Relaxed structures: P63/mmc AuSn(10-10) on I4/mmm Sr3Ti2O7(001)

4 cells of AuSn(10-10) on 6 of Sr3Ti2O7(001), with [0001] along [1-10]; the film is strained by −1.4% and −4.7% in the plane and +4.3% along its normal. The learned potential PET-MAD placed the film on the substrate, for up to three pairs of terminations. DFT then relaxed up to 6 Å on each side of the interface, with the rest of the substrate held and the rest of the film rigid, and the same atoms of each slab alone.

The strained slab of P63/mmc AuSn(10-10) alone (32 Au and 32 Sn atoms), relaxed in r2SCAN+rVV10:
64
Lattice="3.896 3.896 0 -11.6881 11.6881 0 0 0 28" pbc="T T F"
Sn -0.6 4.955 6.952
Sn -3.522 7.877 6.952
Sn -6.444 10.799 6.952
Sn -9.366 13.721 6.952
Au -0.123 2.511 8.24
Au 1.842 4.474 8.24
Au -3.045 5.433 8.24
Au -1.08 7.396 8.24
Au -5.967 8.355 8.24
Au -4.002 10.318 8.24
Au -8.889 11.277 8.24
Au -6.924 13.24 8.24
Sn -2.55 3.005 9.539
Sn -5.472 5.927 9.539
Sn -8.394 8.849 9.539
Sn -11.316 11.771 9.539
Sn 0.86 3.493 10.726
Sn -2.063 6.415 10.726
Sn -4.985 9.337 10.726
Sn -7.907 12.259 10.726
Au -1.578 3.978 12.068
Au 0.376 5.931 12.068
Au -4.5 6.899 12.068
Au -2.546 8.853 12.068
Au -7.422 9.822 12.068
Au -5.468 11.775 12.068
Au -10.344 12.744 12.068
Au -8.39 14.697 12.068
Sn -1.088 1.546 13.438
Sn -4.01 4.468 13.438
Sn -6.932 7.39 13.438
Sn -9.854 10.312 13.438
Sn -0.6 4.954 14.556
Sn -3.522 7.876 14.556
Sn -6.444 10.798 14.556
Sn -9.366 13.72 14.556
Au -0.113 2.522 15.954
Au 1.835 4.469 15.954
Au -3.035 5.444 15.954
Au -1.087 7.391 15.954
Au -5.957 8.366 15.954
Au -4.009 10.313 15.954
Au -8.879 11.288 15.954
Au -6.931 13.235 15.954
Sn -2.545 3.007 17.295
Sn -5.467 5.929 17.295
Sn -8.389 8.851 17.295
Sn -11.311 11.773 17.295
Sn 0.866 3.488 18.485
Sn -2.056 6.41 18.485
Sn -4.978 9.332 18.485
Sn -7.9 12.254 18.485
Au -1.562 3.982 19.796
Au 0.37 5.916 19.784
Au -4.484 6.904 19.796
Au -2.552 8.838 19.784
Au -7.406 9.826 19.796
Au -5.474 11.76 19.784
Au -10.328 12.748 19.796
Au -8.396 14.682 19.784
Sn -1.092 1.53 21.108
Sn -4.014 4.452 21.108
Sn -6.936 7.374 21.108
Sn -9.858 10.296 21.108
